Relaxed structures from a DFT study of interstitial N inside the layer in free-standing monolayer ZrNCl (β)

They can include metastable forms and reference structures, such as a clean host or a free molecule. Learned potentials proposed many of the starting structures, and made any amorphous part.

A slab (Cl54N55Zr54, charge +2, net moment 1 μB), relaxed in r2SCAN+rVV10:
163
Lattice="16.2167 9.3627 0 -16.2167 9.3627 0 0 0 22" pbc="T T F"
Cl -14.32 8.365 7.713
Cl 14.389 8.317 7.845
Cl -0.025 14.542 7.822
Cl 0.012 2.086 7.872
Cl 3.634 2.107 7.863
Cl -9 5.195 7.886
Cl -5.395 5.185 7.897
Cl -1.804 5.196 7.893
Cl 1.802 5.221 7.885
Cl 5.414 5.216 7.891
Cl -10.783 8.323 7.87
Cl -7.187 8.325 7.894
Cl -3.595 8.333 7.905
Cl -0.012 8.343 7.901
Cl 3.593 8.342 7.894
Cl 7.21 8.325 7.9
Cl 10.825 8.296 7.922
Cl 5.396 11.448 7.892
Cl 9.017 11.428 7.9
Cl 12.622 11.395 7.91
Cl -8.984 11.451 7.894
Cl -5.373 11.471 7.922
Cl -1.806 11.482 7.931
Cl 1.764 11.467 7.9
Cl -7.184 14.564 7.914
Cl 3.592 14.571 7.873
Cl -3.514 14.617 7.995
Zr 0.179 16.744 9.319
Zr 1.863 1.105 9.641
Zr -12.555 7.29 9.646
Zr -3.6 4.15 9.682
Zr 0.001 4.172 9.669
Zr 3.62 4.19 9.672
Zr 7.209 4.165 9.691
Zr -8.984 7.279 9.673
Zr -5.397 7.273 9.687
Zr -1.804 7.279 9.688
Zr 1.796 7.291 9.682
Zr 5.398 7.294 9.685
Zr 8.978 7.284 9.7
Zr 12.543 7.289 9.741
Zr -10.783 10.414 9.666
Zr -7.198 10.399 9.692
Zr -3.603 10.393 9.705
Zr -0.01 10.399 9.7
Zr 3.599 10.405 9.683
Zr 7.206 10.405 9.689
Zr 10.804 10.397 9.702
Zr 14.438 10.387 9.676
Zr -5.415 13.515 9.727
Zr 1.802 13.52 9.654
Zr 5.416 13.518 9.668
Zr 9.017 13.516 9.683
Zr -1.791 13.502 9.757
N -1.793 3.092 10.129
N 5.41 3.124 10.139
N 1.817 3.153 10.128
N -10.799 6.242 10.124
N -7.198 6.233 10.143
N -3.598 6.23 10.148
N -0.003 6.245 10.142
N 3.599 6.259 10.143
N -16.102 9.368 10.069
N -12.595 9.36 10.107
N -8.999 9.36 10.139
N 5.399 9.375 10.148
N 3.583 12.501 10.129
N 7.207 12.484 10.142
N 1.775 15.656 10.067
N 7.191 6.241 10.155
N 10.781 6.24 10.177
N 12.611 9.326 10.173
N -5.399 9.358 10.157
N -1.8 9.367 10.164
N 1.79 9.377 10.151
N 9.009 9.362 10.162
N -7.202 12.482 10.165
N -3.579 12.489 10.194
N -0.024 12.507 10.178
N 10.817 12.467 10.152
N -1.659 15.682 10.201
N -1.271 16.764 10.999
N -1.769 1.024 11.827
N 1.819 1.065 11.824
N -3.592 4.148 11.848
N 0.001 4.162 11.838
N 3.612 4.175 11.845
N -9.008 7.274 11.843
N -10.812 10.398 11.836
N 3.598 10.421 11.849
N 5.401 13.525 11.836
N 1.794 13.557 11.821
N -0.139 16.56 11.798
N 3.587 16.626 11.806
N 7.202 4.159 11.861
N -5.403 7.27 11.857
N -1.802 7.283 11.858
N 1.795 7.294 11.852
N 5.394 7.295 11.857
N 8.974 7.285 11.873
N -7.21 10.393 11.861
N -3.61 10.392 11.877
N -0.004 10.429 11.871
N 7.206 10.407 11.858
N 10.832 10.381 11.871
N -5.412 13.507 11.893
N 9.017 13.513 11.852
N -1.833 13.573 11.933
N -3.666 16.548 11.931
Zr 1.816 15.584 12.243
Zr 0.029 0.064 12.259
Zr -1.793 3.124 12.298
Zr 1.816 3.149 12.3
Zr 5.402 3.121 12.309
Zr -10.803 6.236 12.295
Zr -7.204 6.23 12.313
Zr -3.6 6.232 12.317
Zr -0.001 6.244 12.312
Zr 7.175 6.242 12.328
Zr 3.598 6.255 12.315
Zr -5.416 9.34 12.327
Zr 12.616 9.335 12.324
Zr -12.6 9.366 12.274
Zr -9.01 9.352 12.308
Zr -1.802 9.351 12.332
Zr 1.802 9.368 12.318
Zr 5.401 9.373 12.318
Zr 8.999 9.367 12.331
Zr -7.23 12.465 12.334
Zr 0.003 12.482 12.345
Zr 3.613 12.49 12.3
Zr 7.211 12.484 12.313
Zr 10.819 12.475 12.318
Zr 10.725 6.221 12.359
Zr -3.639 12.438 12.355
Zr -1.976 15.499 12.681
Cl 1.711 17.634 14.005
Cl 0.015 2.055 14.078
Cl -5.397 5.184 14.104
Cl -1.793 5.187 14.1
Cl 1.798 5.201 14.1
Cl 5.389 5.201 14.109
Cl 8.972 5.188 14.138
Cl -10.852 8.308 14.079
Cl -7.22 8.306 14.106
Cl -3.602 8.312 14.114
Cl 0.001 8.334 14.108
Cl 3.592 8.342 14.106
Cl 7.19 8.332 14.116
Cl 10.8 8.315 14.129
Cl -12.624 11.423 14.086
Cl -9.029 11.426 14.106
Cl -5.42 11.419 14.13
Cl 9.015 11.442 14.107
Cl 12.65 11.412 14.091
Cl -1.801 11.457 14.127
Cl 1.8 11.488 14.1
Cl 5.394 11.464 14.1
Cl 3.572 14.587 14.069
Cl 7.194 14.562 14.096
Cl 14.433 8.342 14.155
Cl 0.032 14.575 14.177
Cl -3.687 14.503 14.287

A slab (Cl54N55Zr54, charge +2, net moment 1 μB), relaxed in r2SCAN+rVV10:
163
Lattice="16.2167 9.3627 0 -16.2167 9.3627 0 0 0 22" pbc="T T F"
Cl 10.671 8.4 7.823
Cl 14.433 8.395 7.821
Cl -1.805 11.287 7.825
Cl 0.07 14.545 7.823
Cl -3.625 2.109 7.928
Cl 0.024 2.108 7.932
Cl 3.635 2.111 7.947
Cl 8.985 5.202 7.924
Cl -10.77 8.336 7.947
Cl -3.618 8.276 7.942
Cl 0.014 8.276 7.943
Cl 7.158 8.335 7.942
Cl -14.305 8.386 7.868
Cl -5.418 11.423 7.925
Cl 1.815 11.413 7.928
Cl 8.974 11.48 7.942
Cl 3.639 14.573 7.932
Cl -9.005 5.211 7.957
Cl -5.415 5.203 7.957
Cl -1.801 5.192 7.954
Cl 1.811 5.203 7.957
Cl 5.398 5.209 7.956
Cl -7.205 8.315 7.956
Cl 3.598 8.315 7.957
Cl -9.005 11.447 7.953
Cl 5.396 11.451 7.954
Cl -3.523 14.612 7.991
Zr 12.314 7.463 9.551
Zr -1.795 13.179 9.554
Zr 0.258 16.795 9.599
Zr -1.795 1.059 9.687
Zr 1.869 1.109 9.731
Zr -3.608 4.162 9.74
Zr 0.007 4.162 9.742
Zr 7.199 4.165 9.741
Zr -1.802 7.247 9.747
Zr -12.521 7.308 9.731
Zr 8.908 7.305 9.722
Zr -3.635 10.307 9.722
Zr 0.031 10.307 9.722
Zr -7.209 10.396 9.741
Zr 3.6 10.401 9.741
Zr 7.176 10.423 9.747
Zr 10.743 10.48 9.721
Zr -5.432 13.51 9.697
Zr 1.821 13.522 9.688
Zr 5.408 13.531 9.743
Zr -7.229 4.18 9.754
Zr 3.622 4.178 9.755
Zr -8.986 7.292 9.755
Zr -5.411 7.255 9.753
Zr 1.806 7.256 9.754
Zr 5.378 7.293 9.753
Zr -10.783 10.42 9.751
N -1.323 15.207 10.001
N -1.907 16.231 10.002
N 0.073 0.048 10.147
N 10.728 6.276 10.129
N 12.544 9.414 10.131
N -3.617 12.397 10.13
N 0.01 12.4 10.133
N 1.879 15.644 10.147
N -1.801 3.098 10.185
N 1.82 3.15 10.212
N 5.417 3.131 10.217
N -5.425 3.15 10.209
N -10.778 6.245 10.213
N -7.207 6.243 10.224
N -3.605 6.224 10.214
N 0.001 6.226 10.215
N 3.603 6.243 10.224
N 7.172 6.243 10.207
N -5.423 9.333 10.207
N -1.801 9.33 10.189
N 1.816 9.333 10.209
N -12.582 9.382 10.2
N -8.995 9.369 10.217
N 5.389 9.372 10.214
N 8.98 9.382 10.188
N -7.197 12.491 10.186
N 3.584 12.498 10.186
N 7.193 12.495 10.215
N 14.414 10.349 11.845
N -5.372 13.545 11.842
N -1.818 13.615 11.784
N 1.754 13.551 11.847
N -3.535 16.588 11.782
N -0.029 16.628 11.835
N 1.819 1.05 11.903
N -3.596 4.139 11.91
N -0.008 4.141 11.913
N 3.616 4.165 11.931
N -12.597 7.294 11.904
N -9 7.292 11.931
N -5.399 7.272 11.929
N -1.802 7.267 11.918
N 1.796 7.273 11.93
N 5.399 7.294 11.929
N 8.999 7.291 11.893
N -10.793 10.415 11.924
N -7.193 10.418 11.912
N -3.602 10.392 11.894
N -0.002 10.395 11.894
N 3.587 10.422 11.911
N 7.193 10.412 11.918
N 10.802 10.406 11.893
N -8.99 13.531 11.912
N 5.383 13.529 11.913
N 8.998 13.525 11.93
Zr 10.809 6.249 12.303
Zr -16.196 9.363 12.327
Zr 12.604 9.358 12.307
Zr -3.6 12.48 12.304
Zr -0.01 12.479 12.308
Zr 1.812 15.624 12.327
Zr -5.414 3.124 12.381
Zr -1.802 3.098 12.354
Zr 1.812 3.128 12.385
Zr 5.419 3.129 12.389
Zr -10.801 6.249 12.385
Zr -7.206 6.242 12.398
Zr -3.601 6.226 12.385
Zr -0.003 6.227 12.386
Zr 3.603 6.244 12.398
Zr 7.199 6.249 12.381
Zr -1.802 9.344 12.362
Zr -12.591 9.377 12.374
Zr -8.996 9.372 12.389
Zr -5.404 9.354 12.381
Zr 1.8 9.355 12.382
Zr 5.392 9.374 12.385
Zr 8.992 9.373 12.361
Zr -7.196 12.491 12.358
Zr 3.583 12.496 12.355
Zr 7.192 12.49 12.386
Zr -1.783 15.616 12.537
Cl -0.023 2.031 14.138
Cl 10.877 8.283 14.096
Cl 12.633 11.385 14.13
Cl -5.368 11.491 14.13
Cl -1.804 11.522 14.097
Cl 1.761 11.49 14.131
Cl -7.149 14.576 14.13
Cl 3.549 14.571 14.139
Cl 1.77 17.668 14.128
Cl -5.395 5.184 14.177
Cl -1.803 5.173 14.164
Cl 1.792 5.189 14.179
Cl 5.425 5.207 14.179
Cl -10.816 8.328 14.173
Cl -7.193 8.339 14.179
Cl -3.593 8.336 14.166
Cl -0.012 8.338 14.166
Cl 3.593 8.341 14.177
Cl 7.224 8.326 14.166
Cl -12.612 11.438 14.173
Cl 9.017 11.427 14.166
Cl -8.981 11.461 14.168
Cl 5.379 11.458 14.165
Cl -3.593 14.572 14.155
Cl -0.012 14.562 14.171
Cl 7.191 14.564 14.179
Cl -1.811 17.677 14.17

A slab (Cl54N55Zr54, net moment 1 μB), relaxed in r2SCAN+rVV10:
163
Lattice="16.2167 9.3627 0 -16.2167 9.3627 0 0 0 22" pbc="T T F"
Cl 14.41 8.366 7.802
Cl 0.027 2.089 7.93
Cl -5.405 5.208 7.948
Cl -1.802 5.189 7.946
Cl 1.802 5.208 7.948
Cl 8.967 5.19 7.948
Cl -14.332 8.326 7.911
Cl -3.599 8.322 7.949
Cl -0.005 8.322 7.949
Cl 10.729 8.326 7.913
Cl -12.577 11.459 7.94
Cl -1.802 11.456 7.943
Cl 8.975 11.458 7.941
Cl 12.585 11.451 7.932
Cl -3.639 14.584 7.921
Cl 0.034 14.584 7.921
Cl 3.647 14.552 7.947
Cl -8.994 5.205 7.955
Cl 5.392 5.205 7.955
Cl -10.77 8.321 7.951
Cl -7.192 8.325 7.956
Cl 3.588 8.325 7.956
Cl 7.168 8.32 7.952
Cl -9.002 11.441 7.957
Cl -5.405 11.446 7.955
Cl 1.801 11.445 7.954
Cl 5.399 11.441 7.957
Zr 1.865 1.077 9.739
Zr -3.597 4.138 9.741
Zr -0.006 4.138 9.741
Zr -1.802 7.273 9.749
Zr 12.458 7.344 9.657
Zr 14.415 10.33 9.725
Zr 10.748 10.439 9.74
Zr -1.801 13.5 9.724
Zr 0.155 16.706 9.656
Zr -7.213 4.173 9.758
Zr 3.61 4.174 9.757
Zr 7.199 4.159 9.763
Zr -12.548 7.283 9.761
Zr -8.984 7.286 9.763
Zr -5.391 7.277 9.758
Zr 1.787 7.277 9.757
Zr 5.381 7.286 9.763
Zr 8.945 7.283 9.762
Zr -10.785 10.408 9.762
Zr -7.197 10.401 9.762
Zr -3.602 10.401 9.755
Zr -0.001 10.4 9.755
Zr 3.594 10.401 9.762
Zr 7.182 10.408 9.762
Zr -5.426 13.524 9.757
Zr 1.823 13.524 9.756
Zr 5.414 13.522 9.763
N -1.8 15.587 10.135
N -5.417 3.145 10.206
N -1.802 3.057 10.179
N 1.813 3.144 10.205
N 5.406 3.124 10.218
N -10.77 6.234 10.221
N -7.191 6.247 10.217
N -3.595 6.225 10.204
N -0.008 6.225 10.203
N 3.587 6.247 10.217
N 7.166 6.234 10.221
N 10.72 6.231 10.205
N -16.107 9.408 10.165
N -12.571 9.365 10.209
N -8.99 9.363 10.221
N -5.394 9.36 10.214
N -1.802 9.361 10.204
N 1.791 9.36 10.214
N 5.386 9.363 10.221
N 8.967 9.364 10.21
N 12.504 9.408 10.166
N -7.212 12.48 10.215
N -3.59 12.489 10.197
N -0.013 12.489 10.196
N 3.609 12.48 10.215
N 7.207 12.487 10.219
N 1.894 15.593 10.203
N -1.801 16.894 10.393
N -3.586 4.138 11.906
N -0.016 4.138 11.905
N -7.211 4.167 11.931
N 3.608 4.167 11.93
N -12.566 7.293 11.933
N -8.986 7.287 11.936
N -5.385 7.28 11.926
N -1.801 7.282 11.916
N 1.782 7.28 11.926
N 5.383 7.286 11.936
N 8.962 7.293 11.934
N 12.52 7.25 11.929
N 14.415 10.323 11.873
N -14.372 10.417 11.919
N -10.784 10.412 11.934
N -7.19 10.402 11.932
N -3.596 10.419 11.92
N -0.008 10.419 11.92
N 3.587 10.403 11.932
N 7.18 10.412 11.935
N 10.768 10.418 11.921
N -9.006 13.523 11.935
N -5.403 13.51 11.918
N 1.799 13.51 11.917
N 5.403 13.523 11.935
N -1.802 13.593 11.896
N 0.094 16.613 11.927
Zr -1.802 3.068 12.339
Zr -16.174 9.341 12.328
Zr 12.572 9.341 12.328
Zr -5.409 3.121 12.375
Zr 1.805 3.121 12.374
Zr 5.41 3.125 12.389
Zr -10.785 6.243 12.393
Zr -7.19 6.244 12.388
Zr -3.591 6.224 12.369
Zr -0.013 6.224 12.369
Zr 3.587 6.244 12.387
Zr 7.182 6.243 12.394
Zr 10.764 6.234 12.381
Zr -12.583 9.37 12.384
Zr -8.99 9.365 12.392
Zr -5.389 9.363 12.383
Zr -1.802 9.366 12.373
Zr 1.786 9.363 12.382
Zr 5.387 9.365 12.392
Zr 8.98 9.37 12.385
Zr -7.206 12.479 12.386
Zr -3.596 12.506 12.366
Zr -0.007 12.506 12.366
Zr 3.602 12.479 12.386
Zr 7.204 12.488 12.389
Zr 1.849 15.597 12.379
Zr -1.801 15.663 12.425
Cl -0.012 2.045 14.146
Cl 12.626 11.408 14.147
Cl 3.616 2.089 14.19
Cl -9 5.204 14.196
Cl -5.385 5.192 14.18
Cl -1.801 5.179 14.164
Cl 1.781 5.192 14.179
Cl 5.396 5.204 14.196
Cl -14.386 8.331 14.177
Cl -10.783 8.328 14.197
Cl -7.181 8.323 14.192
Cl -3.589 8.328 14.178
Cl -0.014 8.327 14.177
Cl 3.577 8.323 14.191
Cl 7.179 8.328 14.198
Cl 10.782 8.332 14.178
Cl -8.993 11.445 14.195
Cl 5.389 11.445 14.195
Cl -5.387 11.452 14.183
Cl -1.801 11.478 14.164
Cl 1.783 11.452 14.182
Cl 8.996 11.452 14.191
Cl -7.216 14.557 14.195
Cl -3.589 14.572 14.185
Cl -0.013 14.573 14.184
Cl 3.612 14.557 14.195
Cl -1.8 17.674 14.159

A slab (Cl54N55Zr54, net moment 1 μB), relaxed in r2SCAN+rVV10:
163
Lattice="16.2167 9.3627 0 -16.2167 9.3627 0 0 0 22" pbc="T T F"
Cl 13.921 8.352 7.674
Cl -3.777 2.21 7.934
Cl -1.815 5.247 8.027
Cl 1.813 5.206 8.049
Cl 10.653 8.344 8.021
Cl -1.794 11.409 8.048
Cl -12.551 11.462 8.033
Cl -3.629 14.506 8.016
Cl 0.054 14.484 8.02
Cl 1.854 17.627 8.017
Cl 0.002 2.02 8.076
Cl -9.02 5.212 8.078
Cl 5.414 5.211 8.063
Cl 8.994 5.198 8.053
Cl -5.45 5.257 8.052
Cl -10.773 8.319 8.069
Cl -7.208 8.335 8.072
Cl -3.612 8.335 8.059
Cl 0.008 8.32 8.063
Cl 3.603 8.317 8.073
Cl 7.163 8.327 8.066
Cl -8.987 11.448 8.064
Cl -5.41 11.432 8.057
Cl 1.825 11.408 8.069
Cl 5.392 11.435 8.079
Cl 8.929 11.472 8.051
Cl 3.644 14.527 8.069
Zr 14.118 10.529 9.623
Zr 12.631 7.3 9.748
Zr -3.663 4.228 9.836
Zr -0.005 4.161 9.832
Zr 9.003 7.29 9.847
N 15.401 8.933 9.811
Zr 10.692 10.436 9.83
Zr -14.25 10.459 9.828
Zr -5.397 13.535 9.844
Zr -1.809 13.466 9.836
Zr 0.063 16.433 9.786
Zr -7.243 4.187 9.875
Zr 3.634 4.185 9.866
Zr 7.223 4.171 9.869
Zr -12.586 7.272 9.876
Zr -9.007 7.294 9.886
Zr -5.422 7.305 9.874
Zr -1.802 7.285 9.858
Zr 1.803 7.272 9.871
Zr 5.411 7.283 9.877
Zr -10.752 10.415 9.875
Zr -7.191 10.418 9.877
Zr -3.604 10.392 9.865
Zr 0.005 10.382 9.874
Zr 3.602 10.379 9.889
Zr 7.166 10.412 9.882
Zr 1.842 13.458 9.881
Zr 5.402 13.524 9.892
N -1.866 3.191 10.233
N 12.473 9.414 10.224
N -1.813 15.526 10.228
N 5.426 3.133 10.328
N -5.45 3.155 10.301
N 1.836 3.152 10.296
N -10.8 6.243 10.344
N -0.003 6.229 10.307
N 3.61 6.25 10.33
N 7.212 6.246 10.324
N -7.216 6.26 10.34
N -3.618 6.278 10.316
N 10.836 6.266 10.266
N -15.877 9.285 10.311
N 1.801 9.343 10.339
N -12.525 9.368 10.317
N -8.978 9.37 10.342
N -5.404 9.371 10.333
N -1.801 9.354 10.324
N 5.393 9.352 10.347
N 8.946 9.368 10.324
N -7.194 12.496 10.323
N -3.616 12.463 10.308
N 0.013 12.454 10.319
N 7.189 12.49 10.345
N 1.897 15.513 10.334
N 3.627 12.448 10.352
N -1.767 1.02 11.872
N 12.656 7.331 11.935
N -0.012 4.127 11.985
N -7.231 4.179 12.048
N -3.627 4.172 12.006
N 3.618 4.164 12.039
N 7.226 4.172 12.041
N -12.61 7.296 12.046
N -5.41 7.292 12.048
N -1.799 7.269 12.029
N 1.794 7.259 12.041
N 9.031 7.288 12.016
N -14.372 10.411 12.019
N -3.596 10.4 12.038
N -0.001 10.382 12.046
N 10.771 10.429 12.007
N -1.798 13.502 12.009
N -5.387 13.555 12.011
N 0.007 16.6 11.988
N -9.012 7.297 12.06
N 5.414 7.274 12.051
N -10.778 10.42 12.053
N -7.189 10.424 12.05
N 3.595 10.381 12.065
N 7.185 10.412 12.058
N 1.807 13.484 12.058
N 5.394 13.531 12.066
Zr -1.817 3.097 12.398
Zr 10.849 6.276 12.433
Zr 12.619 9.389 12.386
Zr -1.799 15.6 12.409
Zr -5.426 3.134 12.471
Zr 1.81 3.12 12.464
Zr 5.425 3.133 12.5
Zr -3.608 6.242 12.488
Zr -0.009 6.217 12.474
Zr 3.609 6.236 12.5
Zr 7.228 6.247 12.492
Zr -10.811 6.25 12.513
Zr -7.212 6.254 12.509
Zr 1.794 9.341 12.509
Zr -12.583 9.371 12.493
Zr -8.988 9.379 12.514
Zr -5.397 9.372 12.504
Zr -1.802 9.351 12.494
Zr 5.401 9.353 12.517
Zr 9 9.371 12.489
Zr -7.184 12.508 12.491
Zr -3.598 12.488 12.476
Zr -0.003 12.465 12.492
Zr 3.605 12.462 12.524
Zr 7.195 12.49 12.514
Zr 1.815 15.578 12.487
Zr 0.023 18.708 12.489
Cl -0.025 2.044 14.236
Cl 10.862 8.338 14.239
Cl 14.431 8.346 14.219
Cl 12.649 11.419 14.216
Cl -3.581 14.615 14.242
Cl 3.605 2.086 14.295
Cl -9.013 5.213 14.319
Cl -5.399 5.198 14.297
Cl -1.801 5.16 14.259
Cl 1.778 5.167 14.281
Cl 5.416 5.2 14.303
Cl 9.046 5.226 14.278
Cl -10.811 8.337 14.314
Cl -7.196 8.338 14.315
Cl -3.594 8.317 14.301
Cl -0.009 8.293 14.298
Cl 3.597 8.295 14.314
Cl 7.228 8.315 14.303
Cl -1.805 11.446 14.293
Cl 1.79 11.42 14.316
Cl 5.398 11.438 14.326
Cl 9.014 11.448 14.301
Cl -8.986 11.465 14.308
Cl -5.384 11.474 14.294
Cl -0.014 14.564 14.271
Cl 3.591 14.573 14.312
Cl 1.777 17.693 14.279

A slab (Cl54N55Zr54, net moment 1 μB), relaxed in r2SCAN+rVV10:
163
Lattice="16.2167 9.3627 0 -16.2167 9.3627 0 0 0 22" pbc="T T F"
Cl 3.643 2.113 7.848
Cl -14.345 8.352 7.768
Cl 0.014 2.112 7.853
Cl -8.991 5.192 7.873
Cl -5.396 5.187 7.884
Cl -1.806 5.204 7.881
Cl 1.805 5.231 7.869
Cl 5.411 5.217 7.877
Cl -10.777 8.322 7.856
Cl -7.187 8.32 7.883
Cl -3.598 8.331 7.891
Cl -0.011 8.341 7.888
Cl 3.597 8.34 7.882
Cl 7.206 8.324 7.887
Cl 10.812 8.299 7.912
Cl -8.987 11.447 7.879
Cl 5.407 11.44 7.878
Cl 9.016 11.431 7.89
Cl 12.617 11.405 7.897
Cl -5.383 11.461 7.907
Cl -1.809 11.481 7.928
Cl 1.774 11.456 7.885
Cl -7.203 14.557 7.898
Cl -0.017 14.566 7.856
Cl 3.624 14.551 7.853
Cl -1.812 17.675 7.878
Cl -3.538 14.609 7.985
Zr 0.127 16.723 9.459
Zr 1.871 1.106 9.643
Zr -12.565 7.288 9.648
Zr -3.6 4.148 9.687
Zr -7.2 4.156 9.69
Zr 0.004 4.171 9.674
Zr 3.62 4.193 9.676
Zr 7.206 4.16 9.696
Zr -8.99 7.275 9.68
Zr -5.395 7.274 9.693
Zr -1.805 7.284 9.693
Zr 1.794 7.291 9.687
Zr 5.399 7.294 9.691
Zr 8.972 7.283 9.706
Zr -10.78 10.41 9.673
Zr -7.198 10.398 9.697
Zr -3.603 10.398 9.713
Zr -0.007 10.402 9.707
Zr 3.601 10.407 9.689
Zr 7.206 10.403 9.695
Zr 10.806 10.398 9.708
Zr 14.442 10.385 9.691
Zr -5.415 13.511 9.732
Zr 1.802 13.515 9.664
Zr 5.418 13.517 9.673
Zr 12.526 7.282 9.757
Zr -1.795 13.523 9.79
N 0.12 0.073 10.069
N -1.792 3.108 10.124
N 5.406 3.124 10.134
N 1.823 3.163 10.122
N -10.799 6.235 10.118
N -7.197 6.237 10.139
N -3.597 6.229 10.143
N -0.008 6.247 10.136
N 3.6 6.265 10.138
N -12.581 9.368 10.105
N -8.993 9.353 10.134
N 1.799 9.369 10.144
N 5.398 9.371 10.144
N 3.599 12.495 10.125
N 7.215 12.48 10.138
N 10.812 12.472 10.148
N 1.828 15.613 10.062
N 7.186 6.235 10.15
N 10.749 6.225 10.167
N 12.601 9.334 10.164
N -5.404 9.354 10.152
N -1.802 9.369 10.159
N 9.007 9.366 10.157
N -7.211 12.479 10.159
N -3.586 12.482 10.187
N -0.024 12.49 10.173
N -1.728 15.675 10.24
N -1.333 16.873 11.001
N -1.771 1.036 11.836
N 1.847 1.085 11.833
N -0.002 4.165 11.843
N 3.62 4.176 11.85
N -9.002 7.277 11.848
N -10.806 10.403 11.841
N 1.809 13.547 11.828
N 5.401 13.527 11.841
N -0.098 16.616 11.761
N 3.597 16.629 11.813
N -3.593 4.155 11.852
N 7.205 4.162 11.866
N 12.49 7.214 11.931
N -5.407 7.271 11.861
N -1.802 7.274 11.862
N 1.798 7.293 11.855
N 5.388 7.297 11.862
N 8.962 7.284 11.878
N -7.207 10.384 11.866
N -3.605 10.389 11.882
N -0.007 10.413 11.875
N 3.6 10.409 11.856
N 7.207 10.412 11.864
N 10.817 10.388 11.876
N -5.427 13.498 11.895
N -1.823 13.506 11.939
N 9.016 13.511 11.857
Zr 0.042 0.075 12.242
Zr 1.8 15.598 12.21
Zr -1.796 3.123 12.292
Zr 5.407 3.121 12.304
Zr 1.819 3.154 12.294
Zr -10.807 6.238 12.287
Zr -7.206 6.228 12.307
Zr -3.603 6.233 12.31
Zr 0 6.243 12.305
Zr 7.172 6.243 12.323
Zr 3.597 6.254 12.309
Zr -5.41 9.342 12.321
Zr -1.802 9.349 12.327
Zr 12.615 9.33 12.309
Zr -12.597 9.364 12.268
Zr -9.01 9.352 12.303
Zr 1.8 9.368 12.311
Zr 5.402 9.374 12.313
Zr 8.999 9.364 12.326
Zr -7.229 12.461 12.327
Zr 0.008 12.479 12.337
Zr 3.609 12.489 12.293
Zr 7.208 12.487 12.307
Zr 10.82 12.473 12.313
Zr 10.72 6.215 12.357
Zr -3.633 12.445 12.353
Zr -1.934 15.534 12.542
Cl 1.73 17.651 14.015
Cl 0.019 2.067 14.089
Cl -5.399 5.186 14.116
Cl -1.795 5.19 14.111
Cl 1.801 5.204 14.114
Cl 5.39 5.205 14.123
Cl -10.837 8.312 14.093
Cl -7.216 8.304 14.117
Cl -3.605 8.303 14.127
Cl 0.002 8.32 14.122
Cl 3.592 8.337 14.117
Cl 7.182 8.334 14.131
Cl 10.778 8.326 14.146
Cl -12.608 11.436 14.102
Cl -9.024 11.426 14.121
Cl -5.423 11.414 14.144
Cl -1.801 11.419 14.147
Cl 9.009 11.447 14.119
Cl 12.642 11.419 14.103
Cl 1.805 11.473 14.115
Cl 5.396 11.462 14.112
Cl 0.007 14.578 14.144
Cl 3.575 14.589 14.072
Cl 7.197 14.563 14.109
Cl -1.79 17.688 14.122
Cl 8.961 5.184 14.152
Cl -3.666 14.519 14.232
